Relaxed structures: Cmce P(010) on P4mm BaTiO3(110)

3 cells of P(010) on 2 of BaTiO3(110), with [10-1] along [1-10]; the film is strained by +3.1% and −0.4% in the plane and +0.1% along its normal. The learned potential PET-MAD placed the film on the substrate, for up to three pairs of terminations. DFT then relaxed up to 6 Å on each side of the interface, with the rest of the substrate held and the rest of the film rigid, and the same atoms of each slab alone.

The interface (Ba14O42P60Ti14), relaxed in r2SCAN+rVV10:
130
Lattice="0 5.6231 0 -8.0758 0 0 0 0 60.48" pbc="T T F"
O -6.103 1.396 7.881
O -2.065 1.396 7.881
Ba -4.04 5.618 8.902
Ba -0.002 5.618 8.902
Ti -6.017 2.592 9.145
Ti -1.979 2.592 9.145
O -4.111 2.929 9.064
O -0.073 2.929 9.064
O -6.12 4.353 10.388
O -2.082 4.353 10.388
O -6.091 1.456 10.552
O -2.053 1.456 10.552
Ba -8.06 2.79 11.901
Ba -4.022 2.79 11.901
Ti -5.972 5.542 11.858
Ti -1.935 5.542 11.858
O -4.129 5.612 11.855
O -0.091 5.612 11.855
O -6.101 1.406 13.283
O -2.063 1.406 13.283
O -6.101 4.217 13.283
O -2.063 4.217 13.283
Ba -8.063 0 14.689
Ba -4.025 0 14.689
Ti -5.989 2.812 14.689
O -4.123 2.812 14.689
Ti -1.951 2.812 14.689
O -0.085 2.812 14.689
O -6.101 1.406 16.095
O -2.063 1.406 16.095
O -6.101 4.217 16.095
O -2.063 4.217 16.095
Ti -5.989 0 17.501
O -4.123 0 17.501
Ti -1.951 0 17.501
O -0.085 0 17.501
Ba -8.063 2.812 17.501
Ba -4.025 2.812 17.501
O -6.101 1.406 18.907
O -2.063 1.406 18.907
O -6.101 4.217 18.907
O -2.063 4.217 18.907
Ba -8.063 0 20.312
Ba -4.025 0 20.312
Ti -5.989 2.812 20.312
O -4.123 2.812 20.312
Ti -1.951 2.812 20.312
O -0.085 2.812 20.312
O -2.076 1.441 21.681
O -6.116 1.425 21.76
O -6.102 4.237 21.77
O -2.067 4.244 21.781
Ba -0.011 2.837 23.096
Ba -4.03 2.852 23.088
Ti -5.993 5.622 23.089
O -4.163 0.05 23.163
O -0.094 0.031 23.177
Ti -1.951 5.606 23.166
O -2.067 1.591 24.357
O -6.127 1.444 24.592
O -6.136 4.327 24.658
O -2.141 4.48 24.68
Ti -1.99 2.668 25.822
Ti -6.022 2.793 25.764
O -4.165 2.92 25.916
O -0.125 2.974 25.872
Ba -0.018 0.037 26.128
Ba -4.103 0.062 26.2
O -2.075 1.365 26.968
O -6.256 1.752 27.395
P -6.187 1.86 29.063
P -5.674 4.052 29.237
P -0.866 0.084 29.444
P -0.329 2.219 29.379
P -3.492 3.775 29.391
P -3.066 0.295 29.522
P -6.168 4.717 31.418
P -0.785 2.838 31.483
P -2.999 3.066 31.51
P -0.281 4.988 31.486
P -3.533 0.93 31.628
P -5.702 1.21 31.604
P -7.413 0.778 34.734
P -1.529 1.047 34.728
P -4.721 2.652 34.734
P -6.913 2.921 34.728
P -2.029 4.526 34.734
P -4.221 4.795 34.728
P -6.913 0.109 36.831
P -2.03 1.715 36.821
P -4.221 1.983 36.831
P -7.414 3.589 36.821
P -1.529 3.858 36.831
P -4.722 5.463 36.821
P -2.875 0.11 40.064
P -6.067 1.715 40.071
P -0.183 1.984 40.064
P -3.375 3.589 40.071
P -5.567 3.858 40.064
P -0.683 5.464 40.071
P -3.376 0.777 42.157
P -5.567 1.046 42.167
P -0.684 2.652 42.157
P -2.875 2.921 42.167
P -6.068 4.526 42.157
P -0.183 4.795 42.167
P -7.413 0.778 45.407
P -1.529 1.047 45.401
P -4.721 2.652 45.407
P -6.913 2.921 45.401
P -2.029 4.526 45.407
P -4.221 4.795 45.401
P -6.913 0.109 47.504
P -2.03 1.715 47.494
P -4.221 1.983 47.504
P -7.414 3.589 47.494
P -1.529 3.858 47.504
P -4.722 5.463 47.494
P -2.884 0.129 50.712
P -6.079 1.74 50.715
P -0.192 2.003 50.712
P -3.387 3.614 50.715
P -5.575 3.878 50.712
P -0.695 5.488 50.715
P -3.388 0.805 52.783
P -5.574 1.062 52.79
P -0.696 2.679 52.783
P -2.882 2.937 52.79
P -6.08 4.554 52.783
P -0.19 4.811 52.79

The strained slab of Cmce P(010) alone (P60), relaxed in r2SCAN+rVV10:
60
Lattice="0 5.6231 0 -8.0758 0 0 0 0 38.4" pbc="T T F"
P -0.926 0.051 7.49
P -3.116 0.321 7.495
P -6.31 1.927 7.491
P -0.424 2.199 7.494
P -3.619 3.797 7.49
P -5.808 4.074 7.494
P -3.615 0.982 9.593
P -5.809 1.263 9.586
P -0.923 2.859 9.592
P -3.118 3.134 9.586
P -6.306 4.735 9.592
P -0.425 5.011 9.586
P -7.572 0.878 12.832
P -1.688 1.147 12.825
P -4.88 2.752 12.832
P -7.072 3.022 12.825
P -2.188 4.627 12.832
P -4.38 4.896 12.825
P -7.072 0.209 14.928
P -2.189 1.815 14.918
P -4.38 2.084 14.928
P -7.573 3.689 14.918
P -1.688 3.958 14.928
P -4.881 5.564 14.918
P -3.034 0.21 18.162
P -6.226 1.815 18.168
P -0.342 2.084 18.162
P -3.534 3.69 18.168
P -5.726 3.959 18.162
P -0.842 5.564 18.168
P -3.535 0.878 20.255
P -5.725 1.147 20.265
P -0.843 2.752 20.255
P -3.034 3.021 20.265
P -6.227 4.627 20.255
P -0.342 4.895 20.265
P -7.572 0.878 23.505
P -1.688 1.147 23.498
P -4.88 2.752 23.505
P -7.072 3.022 23.498
P -2.188 4.627 23.505
P -4.38 4.896 23.498
P -7.072 0.209 25.601
P -2.189 1.815 25.591
P -4.38 2.084 25.601
P -7.573 3.689 25.591
P -1.688 3.958 25.601
P -4.881 5.564 25.591
P -3.042 0.23 28.81
P -6.237 1.84 28.812
P -0.35 2.104 28.81
P -3.545 3.714 28.812
P -5.734 3.978 28.81
P -0.853 5.589 28.812
P -3.547 0.905 30.881
P -5.732 1.163 30.887
P -0.855 2.78 30.881
P -3.04 3.037 30.887
P -6.239 4.654 30.881
P -0.348 4.912 30.887
